Relaxed structures: Pm-3m Pd3Sn(100) on Fm-3m TaN(100)

5 cells of Pd3Sn(100) on 8 of TaN(100), with [02-1] along [001]; the film is strained by −1.7% and −1.7% in the plane and +2.0% along its normal. The learned potential PET-MAD placed the film on the substrate, for up to three pairs of terminations. DFT then relaxed up to 6 Å on each side of the interface, with the rest of the substrate held and the rest of the film rigid, and the same atoms of each slab alone.

The interface (48 N, 45 Pd, 15 Sn and 48 Ta atoms), relaxed in r2SCAN+rVV10:
156
Lattice="6.2063 6.2063 0 -6.2063 6.2063 0 0 0 38.4" pbc="T T F"
N -0.277 3.003 7.269
N 2.826 3.003 7.269
N -3.381 6.106 7.269
N -0.277 6.106 7.269
N 2.826 6.106 7.269
N 5.929 6.106 7.269
N -0.277 9.209 7.269
N 2.826 9.209 7.269
Ta 1.272 1.448 7.631
Ta -1.831 4.551 7.631
Ta 1.272 4.551 7.631
Ta 4.376 4.551 7.631
Ta -1.831 7.654 7.631
Ta 1.272 7.654 7.631
Ta 4.376 7.654 7.631
Ta 1.272 10.757 7.631
Ta -0.238 3.025 9.556
Ta 2.865 3.025 9.556
Ta -3.341 6.128 9.556
Ta -0.238 6.128 9.556
Ta 2.865 6.128 9.556
Ta 5.969 6.128 9.556
Ta -0.238 9.231 9.556
Ta 2.865 9.231 9.556
N 1.314 1.476 9.807
N -1.789 4.58 9.807
N 1.314 4.58 9.807
N 4.418 4.579 9.807
N -1.789 7.683 9.807
N 1.314 7.683 9.807
N 4.418 7.683 9.807
N 1.314 10.786 9.807
N -0.301 3.011 11.811
N 2.802 3.011 11.811
N -3.404 6.114 11.811
N -0.301 6.114 11.811
N 2.802 6.114 11.811
N 5.905 6.114 11.811
N -0.301 9.217 11.811
N 2.802 9.217 11.811
Ta 1.259 1.462 12.022
Ta -1.844 4.565 12.022
Ta 1.259 4.565 12.022
Ta 4.362 4.565 12.022
Ta -1.844 7.668 12.022
Ta 1.259 7.668 12.022
Ta 4.362 7.668 12.022
Ta 1.259 10.771 12.022
Ta 5.715 6.133 14.04
Ta -0.097 3.001 14.093
Ta 2.616 3.053 14.059
N -1.594 4.545 14.099
N 1.212 4.807 14.111
Ta -3.361 5.942 14.093
Ta -0.305 6.318 14.104
N -4.915 7.436 14.097
N -2.077 7.727 14.101
N 1.498 7.655 14.092
N 4.336 7.896 14.103
Ta -0.261 9.03 14.074
Ta 2.815 9.42 14.086
N -1.812 10.541 14.101
N 1.039 10.815 14.124
Ta 2.98 6.104 14.19
Ta 1.232 1.555 16.198
Ta 1.346 4.506 16.224
Ta -1.926 4.611 16.21
Ta 4.316 4.66 16.209
Ta -1.757 7.604 16.214
Ta 4.376 7.582 16.219
Ta 1.194 7.68 16.207
Ta 1.381 10.756 16.229
N 2.896 2.966 16.332
N -0.322 3.066 16.338
N 5.975 6.092 16.323
N 2.856 9.151 16.326
N -0.308 9.263 16.307
N -0.232 6.041 16.352
N -3.425 6.183 16.416
N 2.768 6.166 16.537
N 1.272 1.524 18.311
N -1.866 4.543 18.331
N 4.374 4.537 18.326
N 1.235 4.558 18.346
N -1.784 7.674 18.335
N 1.237 7.745 18.324
N 4.437 7.68 18.332
N 1.202 10.787 18.339
Ta 2.834 3.016 18.629
Ta -0.312 6.122 18.611
Ta 2.82 9.268 18.592
Ta 5.902 6.124 18.653
Ta -0.278 3.023 18.838
Ta 2.788 6.159 18.903
Ta -0.291 9.218 18.878
Ta -3.421 6.155 18.996
Pd 2.086 4.33 20.901
Pd 4.581 5.519 20.931
Pd 0.892 6.833 20.911
Pd 3.389 8.014 20.921
Pd -4.032 4.278 20.955
Pd -1.564 5.607 20.972
Pd -5.366 6.743 20.963
Pd -2.901 8.068 20.988
Pd -0.374 3.074 21.22
Pd -0.38 9.282 21.251
Sn 2.726 6.168 23.008
Pd -1.026 1.172 23.095
Sn 1.526 2.442 23.07
Sn -2.278 3.715 23.064
Pd 0.286 4.968 23.097
Pd -3.476 6.176 23.06
Sn -1.005 7.37 23.078
Pd 1.534 8.62 23.096
Pd -2.279 9.937 23.107
Sn 0.274 11.184 23.073
Pd -0.372 3.07 25.07
Pd -4.101 4.312 25.095
Pd 2.103 4.316 25.118
Pd -1.614 5.544 25.093
Pd 4.591 5.55 25.112
Pd -5.335 6.804 25.093
Pd 0.874 6.801 25.112
Pd -2.846 8.035 25.091
Pd 3.359 8.034 25.108
Pd -0.37 9.279 25.07
Pd -0.993 1.21 27.129
Sn 1.491 2.45 27.095
Sn -2.233 3.691 27.095
Pd 0.248 4.934 27.129
Pd -3.476 6.175 27.129
Sn 2.733 6.174 27.095
Sn -0.991 7.415 27.095
Pd 1.489 8.658 27.129
Pd -2.234 9.899 27.129
Sn 0.25 11.139 27.095
Pd -0.369 3.07 29.157
Pd -4.093 4.312 29.157
Pd 2.114 4.312 29.157
Pd -1.61 5.554 29.157
Pd 4.596 5.553 29.157
Pd -5.334 6.795 29.157
Pd 0.872 6.794 29.157
Pd -2.851 8.035 29.157
Pd 3.355 8.036 29.157
Pd -0.369 9.277 29.157
Sn 1.493 2.45 31.128
Sn -2.231 3.692 31.128
Sn 2.734 6.174 31.128
Sn -0.99 7.415 31.128
Sn 0.252 11.139 31.128
Pd -0.99 1.212 31.165
Pd 0.252 4.936 31.165
Pd -3.472 6.177 31.165
Pd 1.493 8.659 31.165
Pd -2.231 9.901 31.165

The strained slab of Pm-3m Pd3Sn(100) alone (45 Pd and 15 Sn atoms), relaxed in r2SCAN+rVV10:
60
Lattice="6.2063 6.2063 0 -6.2063 6.2063 0 0 0 23.04" pbc="T T F"
Pd -0.212 2.726 6.483
Pd -3.936 3.967 6.483
Pd 2.271 3.967 6.484
Pd -1.453 5.208 6.484
Pd 4.753 5.208 6.483
Pd -5.177 6.45 6.484
Pd 1.029 6.45 6.483
Pd -2.694 7.691 6.483
Pd 3.512 7.691 6.484
Pd -0.212 8.932 6.484
Sn 1.65 2.105 8.38
Sn -2.074 3.346 8.38
Sn 2.891 5.829 8.38
Sn -0.832 7.07 8.38
Sn 0.409 10.794 8.38
Pd -0.832 0.864 8.477
Pd 0.409 4.588 8.477
Pd -3.315 5.829 8.477
Pd 1.65 8.311 8.477
Pd -2.074 9.553 8.477
Pd -0.211 2.725 10.472
Pd -3.935 3.966 10.472
Pd 2.271 3.966 10.472
Pd -1.453 5.208 10.472
Pd 4.754 5.208 10.472
Pd -5.177 6.449 10.472
Pd 1.03 6.449 10.472
Pd -2.694 7.69 10.472
Pd 3.512 7.69 10.472
Pd -0.212 8.932 10.472
Pd -0.833 0.864 12.502
Sn 1.651 2.103 12.468
Sn -2.073 3.345 12.468
Pd 0.408 4.588 12.502
Pd -3.316 5.829 12.502
Sn 2.892 5.827 12.468
Sn -0.831 7.068 12.468
Pd 1.649 8.311 12.502
Pd -2.074 9.553 12.502
Sn 0.41 10.792 12.468
Pd -0.209 2.724 14.53
Pd -3.933 3.965 14.53
Pd 2.274 3.966 14.529
Pd -1.45 5.207 14.529
Pd 4.756 5.206 14.53
Pd -5.174 6.448 14.529
Pd 1.032 6.448 14.53
Pd -2.691 7.689 14.53
Pd 3.515 7.69 14.529
Pd -0.209 8.931 14.529
Pd -0.83 0.865 16.538
Sn 1.653 2.104 16.501
Sn -2.071 3.345 16.501
Pd 0.412 4.589 16.538
Pd -3.312 5.83 16.538
Sn 2.894 5.828 16.501
Sn -0.83 7.069 16.501
Pd 1.653 8.313 16.538
Pd -2.071 9.554 16.538
Sn 0.412 10.793 16.501

The interface (48 N, 45 Pd, 15 Sn and 48 Ta atoms), relaxed in r2SCAN+rVV10:
156
Lattice="6.2063 6.2063 0 -6.2063 6.2063 0 0 0 38.4" pbc="T T F"
N -0.277 3.003 7.216
N 2.826 3.003 7.216
N -3.381 6.106 7.216
N -0.277 6.106 7.216
N 2.826 6.106 7.216
N 5.929 6.106 7.216
N -0.277 9.209 7.216
N 2.826 9.209 7.216
Ta 1.272 1.448 7.577
Ta -1.831 4.551 7.577
Ta 1.272 4.551 7.577
Ta 4.376 4.551 7.577
Ta -1.831 7.654 7.577
Ta 1.272 7.654 7.577
Ta 4.376 7.654 7.577
Ta 1.272 10.757 7.577
Ta -0.238 3.025 9.502
Ta 2.865 3.025 9.502
Ta -3.341 6.128 9.502
Ta -0.238 6.128 9.502
Ta 2.865 6.128 9.502
Ta 5.969 6.128 9.502
Ta -0.238 9.231 9.502
Ta 2.865 9.231 9.502
N 1.314 1.476 9.754
N -1.789 4.58 9.754
N 1.314 4.58 9.754
N 4.418 4.579 9.754
N -1.789 7.683 9.754
N 1.314 7.683 9.754
N 4.418 7.683 9.754
N 1.314 10.786 9.754
N -0.301 3.011 11.757
N 2.802 3.011 11.757
N -3.404 6.114 11.757
N -0.301 6.114 11.757
N 2.802 6.114 11.757
N 5.905 6.114 11.757
N -0.301 9.217 11.757
N 2.802 9.217 11.757
Ta 1.259 1.462 11.968
Ta -1.844 4.565 11.968
Ta 1.259 4.565 11.968
Ta 4.362 4.565 11.968
Ta -1.844 7.668 11.968
Ta 1.259 7.668 11.968
Ta 4.362 7.668 11.968
Ta 1.259 10.771 11.968
Ta -0.483 3.02 13.966
Ta 2.829 3.203 14.034
Ta 2.839 5.915 13.97
Ta -3.565 6.075 13.979
Ta 6.094 6.116 14.046
Ta -0.275 6.285 14.038
Ta -0.316 9.042 13.984
N 1.272 1.666 14.054
N 1.065 4.56 14.075
N -1.836 4.763 14.147
N 4.37 7.46 14.076
N -2.062 7.634 14.058
N 1.478 7.663 14.065
Ta 3.009 9.22 14.088
N 1.238 10.539 14.077
N -1.632 10.762 14.161
Ta 1.228 1.337 16.182
N 2.794 2.884 16.189
N -0.158 3.033 16.206
Ta 1.377 4.605 16.206
N -3.281 6.162 16.222
N 2.847 6.231 16.225
Ta 1.144 7.636 16.202
Ta -1.697 7.666 16.173
Ta 4.41 7.762 16.212
N -0.236 9.316 16.229
Ta 1.289 10.906 16.196
Ta -1.846 4.48 16.333
N -0.293 6.031 16.27
N 5.847 6.097 16.282
N 2.698 9.186 16.256
Ta 4.302 4.537 16.358
N 1.301 1.431 18.262
N 1.217 4.619 18.33
N 1.254 7.65 18.28
N 4.445 7.648 18.349
N -1.741 7.665 18.314
N 1.221 10.845 18.339
Ta -0.362 3.092 18.418
Ta 2.956 3.135 18.358
Ta -3.306 6.032 18.448
Ta 2.874 6.02 18.433
Ta -0.374 9.344 18.428
N -1.676 4.722 18.488
N 4.506 4.761 18.532
Ta 2.95 9.354 18.454
Ta -0.209 6.233 19.008
Ta 6.033 6.231 19.02
Pd 0.213 1.909 21.098
Pd 1.58 5.748 21.127
Pd -2.085 6.777 21.107
Pd -0.787 10.636 21.147
Sn 0.379 8.2 21.24
Pd 2.852 9.359 21.193
Sn 2.81 3.148 21.294
Sn -0.888 4.351 21.299
Sn -4.538 5.642 21.255
Sn 4.003 6.908 21.281
Pd 0.976 3.779 23.187
Pd 3.455 5.016 23.179
Pd -0.259 6.274 23.227
Pd 5.932 6.265 23.217
Pd -3.997 7.499 23.16
Pd -1.507 8.742 23.168
Pd -1.507 2.534 23.296
Pd -2.739 5.029 23.277
Pd 2.202 7.508 23.29
Pd 0.975 10.002 23.27
Pd 0.385 1.919 25.25
Sn 2.837 3.159 25.298
Sn -0.888 4.414 25.313
Sn -4.623 5.644 25.306
Pd 1.598 5.613 25.255
Pd -2.137 6.916 25.251
Sn 4.082 6.88 25.31
Sn 0.349 8.123 25.309
Pd 2.832 9.373 25.288
Pd -0.915 10.602 25.251
Pd -1.509 2.54 27.31
Pd 0.972 3.782 27.311
Pd -2.751 5.023 27.311
Pd 3.456 5.023 27.31
Pd -0.268 6.264 27.31
Pd 5.937 6.264 27.311
Pd -3.992 7.505 27.31
Pd 2.214 7.506 27.311
Pd -1.51 8.747 27.311
Pd 0.973 9.988 27.31
Pd 0.354 1.921 29.309
Pd 1.595 5.644 29.309
Pd -2.129 6.886 29.309
Pd 2.836 9.368 29.309
Pd -0.887 10.61 29.309
Sn 2.836 3.162 29.381
Sn -0.887 4.403 29.381
Sn -4.611 5.644 29.381
Sn 4.078 6.886 29.381
Sn 0.354 8.127 29.381
Pd -1.509 2.541 31.278
Pd 0.974 3.784 31.278
Pd -2.75 5.025 31.278
Pd 3.456 5.024 31.278
Pd -0.268 6.265 31.278
Pd 5.939 6.266 31.278
Pd -3.992 7.506 31.278
Pd 2.215 7.508 31.278
Pd -1.509 8.749 31.278
Pd 0.973 9.989 31.278

The strained slab of Pm-3m Pd3Sn(100) alone (45 Pd and 15 Sn atoms), relaxed in r2SCAN+rVV10:
60
Lattice="6.2063 6.2063 0 -6.2063 6.2063 0 0 0 24" pbc="T T F"
Pd 0.208 1.782 6.939
Pd 1.448 5.506 6.939
Pd -2.275 6.747 6.939
Pd 2.689 9.231 6.939
Pd -1.034 10.471 6.939
Sn 2.69 3.023 7.066
Sn -1.034 4.265 7.066
Sn -4.758 5.506 7.066
Sn 3.931 6.747 7.066
Sn 0.207 7.989 7.066
Pd -1.655 2.403 8.979
Pd 0.828 3.644 8.98
Pd -2.896 4.885 8.98
Pd 3.311 4.885 8.979
Pd -0.413 6.127 8.979
Pd 5.793 6.127 8.979
Pd -4.137 7.368 8.979
Pd 2.069 7.368 8.979
Pd -1.655 8.609 8.979
Pd 0.828 9.851 8.98
Pd 0.207 1.782 10.969
Pd 1.449 5.506 10.969
Pd -2.275 6.747 10.969
Pd 2.69 9.229 10.969
Pd -1.034 10.471 10.969
Sn 2.69 3.023 11.106
Sn -1.034 4.265 11.106
Sn -4.758 5.506 11.106
Sn 3.931 6.747 11.105
Sn 0.207 7.989 11.105
Pd -1.654 2.402 13.052
Pd 0.827 3.644 13.053
Pd -2.896 4.885 13.053
Pd 3.311 4.885 13.052
Pd -0.413 6.126 13.052
Pd 5.793 6.127 13.053
Pd -4.137 7.367 13.052
Pd 2.069 7.368 13.053
Pd -1.655 8.609 13.053
Pd 0.828 9.85 13.052
Pd 0.209 1.783 15.051
Sn 2.692 3.024 15.123
Sn -1.032 4.265 15.123
Sn -4.756 5.506 15.123
Pd 1.45 5.506 15.051
Pd -2.273 6.748 15.051
Sn 3.933 6.748 15.123
Sn 0.209 7.989 15.123
Pd 2.692 9.23 15.051
Pd -1.032 10.472 15.051
Pd -1.654 2.403 17.02
Pd 0.829 3.646 17.02
Pd -2.895 4.887 17.02
Pd 3.311 4.886 17.02
Pd -0.413 6.127 17.02
Pd 5.794 6.128 17.02
Pd -4.137 7.368 17.02
Pd 2.07 7.37 17.02
Pd -1.653 8.611 17.02
Pd 0.828 9.851 17.02
